Relaxed surfaces of NbSc3Hf4N8 (P4/mmm)

Miller indices refer to the conventional cell with roughly a = 6.4 Å, c = 4.5 Å. A slab's termination, or an adsorbate's site, needn't be the most stable one. Unless it was free, the lattice is the bulk crystal's, which may come from another functional.

A (001) slab (8 Hf, 16 N, 2 Nb and 6 Sc atoms), relaxed in RPBE with the first 16 atoms held:
32
Lattice="6.4285 0 0 0 6.4285 0 0 0 21.7874" pbc="T T F"
N 0 0 9.762
N 3.214 0 9.762
Hf 1.59 1.59 9.762
Hf 4.839 1.59 9.762
N 0 3.214 9.762
N 3.214 3.214 9.762
Hf 1.59 4.839 9.762
Hf 4.839 4.839 9.762
Nb 0 0 12.025
Sc 3.214 0 12.025
N 1.614 1.614 12.025
N 4.815 1.614 12.025
Sc 0 3.214 12.025
Sc 3.214 3.214 12.025
N 1.614 4.815 12.025
N 4.815 4.815 12.025
Sc 3.214 0 7.532
N 1.581 1.581 7.497
N 4.848 1.581 7.497
Sc 0 3.214 7.532
Sc 3.214 3.214 7.549
N 1.581 4.848 7.497
N 4.848 4.848 7.497
Nb 0 0 7.678
Hf 1.6 1.6 14.156
Hf 4.828 1.6 14.156
Hf 1.6 4.828 14.156
Hf 4.828 4.828 14.156
N 3.214 3.214 14.349
N 0 0 14.365
N 3.214 0 14.358
N 0 3.214 14.358

A (001) slab (8 Hf, 16 N, 2 Nb and 6 Sc atoms), relaxed in RPBE with the first 16 atoms held:
32
Lattice="6.4285 0 0 0 6.4285 0 0 0 21.7874" pbc="T T F"
N 1.581 1.581 6.247
N 4.848 1.581 6.247
N 1.581 4.848 6.247
N 4.848 4.848 6.247
Sc 3.214 0 6.282
Sc 0 3.214 6.282
Sc 3.214 3.214 6.299
Nb 0 0 6.428
N 0 0 8.512
N 3.214 0 8.512
Hf 1.59 1.59 8.512
Hf 4.839 1.59 8.512
N 0 3.214 8.512
N 3.214 3.214 8.512
Hf 1.59 4.839 8.512
Hf 4.839 4.839 8.512
Nb 0 0 10.622
Sc 3.214 3.214 10.736
Sc 3.214 0 10.777
N 1.604 1.604 10.831
N 4.824 1.604 10.831
Sc 0 3.214 10.777
N 1.604 4.824 10.831
N 4.824 4.824 10.831
Hf 1.613 1.613 12.928
Hf 4.815 1.613 12.928
Hf 1.613 4.815 12.928
Hf 4.815 4.815 12.928
N 0 0 13.039
N 3.214 0 13.134
N 0 3.214 13.134
N 3.214 3.214 13.104

A (001) slab (8 Hf, 16 N, 2 Nb and 6 Sc atoms), relaxed in RPBE with the first 16 atoms held:
32
Lattice="6.4285 0 0 0 6.4285 0 0 0 21.7874" pbc="T T F"
N 0 0 6.172
N 3.214 0 6.179
N 0 3.214 6.179
N 3.214 3.214 6.188
Hf 1.6 1.6 6.381
Hf 4.828 1.6 6.381
Hf 1.6 4.828 6.381
Hf 4.828 4.828 6.381
Nb 0 0 8.512
Sc 3.214 0 8.512
N 1.614 1.614 8.512
N 4.815 1.614 8.512
Sc 0 3.214 8.512
Sc 3.214 3.214 8.512
N 1.614 4.815 8.512
N 4.815 4.815 8.512
Hf 1.608 1.608 10.745
Hf 4.821 1.608 10.745
Hf 1.608 4.821 10.745
Hf 4.821 4.821 10.745
N 0 0 10.795
N 3.214 0 10.827
N 0 3.214 10.827
N 3.214 3.214 10.815
Nb 0 0 12.845
Sc 3.214 0 13.01
N 1.574 1.574 13.033
N 4.855 1.574 13.033
Sc 0 3.214 13.01
Sc 3.214 3.214 12.997
N 1.574 4.855 13.033
N 4.855 4.855 13.033

A (001) slab with CO added as an adsorbate (1 C, 8 Hf, 16 N, 2 Nb, 1 O and 6 Sc atoms), relaxed in RPBE with the first 16 atoms held:
34
Lattice="6.4285 0 0 0 6.4285 0 0 0 21.7874" pbc="T T F"
N 0 0 6.172
N 3.214 0 6.179
N 0 3.214 6.179
N 3.214 3.214 6.188
Hf 1.6 1.6 6.381
Hf 4.828 1.6 6.381
Hf 1.6 4.828 6.381
Hf 4.828 4.828 6.381
Nb 0 0 8.512
Sc 3.214 0 8.512
N 1.614 1.614 8.512
N 4.815 1.614 8.512
Sc 0 3.214 8.512
Sc 3.214 3.214 8.512
N 1.614 4.815 8.512
N 4.815 4.815 8.512
N 0 0 10.78
N 3.214 0 10.85
Hf 1.583 1.584 10.799
Hf 4.845 1.584 10.799
N 0 3.214 10.85
N 3.214 3.214 10.803
Hf 1.583 4.845 10.798
Hf 4.845 4.845 10.798
N 1.618 1.618 13.008
N 4.81 1.618 13.008
Sc 3.214 3.215 13.005
N 1.618 4.81 13.008
N 4.81 4.811 13.007
Nb 0.001 -0.001 13.09
Sc 3.214 0 13.076
Sc 0 3.215 13.076
C 0.005 6.427 15.181
O 0.009 6.427 16.356

A (001) slab with CO added as an adsorbate (1 C, 8 Hf, 16 N, 2 Nb, 1 O and 6 Sc atoms), relaxed in RPBE with the first 16 atoms held:
34
Lattice="6.4285 0 0 0 6.4285 0 0 0 21.7874" pbc="T T F"
N 1.581 1.581 6.247
N 4.848 1.581 6.247
N 1.581 4.848 6.247
N 4.848 4.848 6.247
Sc 3.214 0 6.282
Sc 0 3.214 6.282
Sc 3.214 3.214 6.299
Nb 0 0 6.428
N 0 0 8.512
N 3.214 0 8.512
Hf 1.59 1.59 8.512
Hf 4.839 1.59 8.512
N 0 3.214 8.512
N 3.214 3.214 8.512
Hf 1.59 4.839 8.512
Hf 4.839 4.839 8.512
Nb 0.024 6.404 10.648
N 1.607 1.607 10.834
N 4.823 1.606 10.8
Sc 0.029 3.242 10.795
Sc 3.186 3.242 10.765
N 1.613 4.815 10.78
N 4.822 4.821 10.834
Sc 3.187 6.4 10.795
Hf 1.611 1.601 12.941
Hf 4.822 1.606 12.898
Hf 4.827 4.817 12.941
N 6.422 0.006 12.996
N 3.247 0.026 13.087
N 3.246 3.182 13.06
N 6.402 3.181 13.087
Hf 1.625 4.803 13.074
C 1.717 4.711 15.35
O 1.802 4.627 16.509
